Relaxed surfaces of BaRb2Cr2O8 (R-3m)

Miller indices refer to the conventional cell with roughly a = 5.8 Å, c = 22.0 Å. A slab's termination, or an adsorbate's site, needn't be the most stable one. Unless it was free, the lattice is the bulk crystal's, which may come from another functional.

A (0001) slab (2 Ba, 4 Cr, 16 O and 4 Rb atoms), relaxed in r2SCAN+rVV10:
26
Lattice="5.7317 0 0 -2.8658 4.9638 0 0 0 29.1658" pbc="T T F"
Rb 0 0 8.037
O 2.866 0.11 8.798
O 1.528 2.427 8.798
O 4.204 2.427 8.798
Cr 2.866 1.655 9.35
O 0 0 10.8
Ba 0 3.309 10.874
O 2.866 1.655 10.989
Cr 0 0 12.439
O 0 1.549 12.981
O -1.525 4.189 12.981
O 1.525 4.189 12.981
Rb 2.866 1.655 13.833
Rb 0 3.309 15.332
O 1.341 0.774 16.185
O 4.391 0.774 16.185
O 2.866 3.415 16.185
Cr 0 0 16.727
O 0 3.309 18.177
Ba 2.866 1.655 18.292
O 0 0 18.366
Cr 0 3.309 19.815
O -1.338 2.537 20.368
O 1.338 2.537 20.368
O 0 4.854 20.368
Rb 0 0 21.128

A (01-18) slab (5 Ba, 10 Cr, 40 O and 10 Rb atoms), relaxed in r2SCAN+rVV10:
65
Lattice="5.7317 0 0 0 15.1562 0 0 0 28.3662" pbc="T T F"
O 1.359 13.382 8.036
O 4.373 13.382 8.036
Rb 2.866 10.883 8.404
O 0 1.322 8.527
Cr 0 12.956 8.836
O 0 11.323 9.044
Ba 2.866 15.031 9.469
O 0 3.813 9.576
Cr 0 2.199 9.885
O 0 13.664 10.327
Rb 2.866 4.212 10.369
O 1.533 9.012 10.388
O 4.199 9.012 10.388
O 1.361 1.802 10.744
O 4.371 1.802 10.744
Rb 0 6.532 10.807
O 2.866 12.205 10.915
Cr 2.866 8.563 11.224
O 2.866 6.92 11.415
Ba 0 10.85 11.692
O 2.866 14.608 12.094
Cr 2.866 12.985 12.357
O 2.866 9.278 12.694
Rb 0 15.154 12.718
O 1.342 4.671 12.775
O 4.39 4.671 12.775
Rb 2.866 2.151 13.245
O 1.526 12.563 13.198
O 4.206 12.563 13.198
O 0 7.77 13.326
Cr 0 4.284 13.643
O 0 2.679 13.976
Ba 2.866 6.452 14.183
O 0 10.226 14.391
Cr 0 8.621 14.723
O 0 5.135 15.04
Rb 2.866 10.754 15.121
O 1.526 0.342 15.168
O 4.206 0.342 15.168
O 1.342 8.234 15.591
O 4.39 8.234 15.591
Rb 0 12.907 15.649
O 2.866 3.627 15.672
Cr 2.866 15.076 16.009
O 2.866 13.454 16.273
Ba 0 2.055 16.674
O 2.866 5.985 16.952
Cr 2.866 4.342 17.142
O 2.866 0.7 17.451
Rb 0 6.373 17.56
O 1.361 11.103 17.622
O 4.371 11.103 17.622
O 1.533 3.893 17.978
O 4.199 3.893 17.978
Rb 2.866 8.693 17.997
O 0 14.397 18.039
Cr 0 10.706 18.481
O 0 9.092 18.79
Ba 2.866 13.03 18.897
O 0 1.582 19.322
Cr 0 15.105 19.53
O 0 11.583 19.839
Rb 2.866 2.022 19.963
O 1.359 14.679 20.33
O 4.373 14.679 20.33

A (0001) slab (3 Ba, 6 Cr, 24 O and 6 Rb atoms), relaxed in r2SCAN+rVV10 with the first 15 atoms held:
39
Lattice="5.7317 0 0 -2.8658 4.9638 0 0 0 36.5482" pbc="T T F"
Rb 2.866 1.655 13.833
Rb 0 3.309 15.332
O 1.342 0.775 16.183
O 4.39 0.775 16.183
O 2.866 3.414 16.183
Cr 0 0 16.726
O 0 3.309 18.186
Ba 2.866 1.655 18.274
O 0 0 18.362
Cr 0 3.309 19.822
O -1.342 2.534 20.365
O 1.342 2.534 20.365
O 0 4.859 20.365
Rb 0 0 21.216
Rb 2.866 1.655 22.715
Rb 0 0 8.037
O 2.866 0.11 8.798
O 1.528 2.427 8.798
O 4.204 2.427 8.798
Cr 2.866 1.655 9.35
O 0 0 10.8
Ba 0 3.309 10.874
O 2.866 1.655 10.989
Cr 0 0 12.439
O 0 1.549 12.981
O -1.525 4.189 12.981
O 1.525 4.189 12.981
O 0 1.761 23.568
O -1.341 4.083 23.568
O 1.341 4.083 23.568
Cr 0 3.309 24.109
O 2.866 1.655 25.559
Ba 0 0 25.674
O 0 3.309 25.748
Cr 2.866 1.655 27.198
O 1.528 0.882 27.751
O 4.204 0.882 27.751
O 2.866 3.199 27.751
Rb 0 3.309 28.511
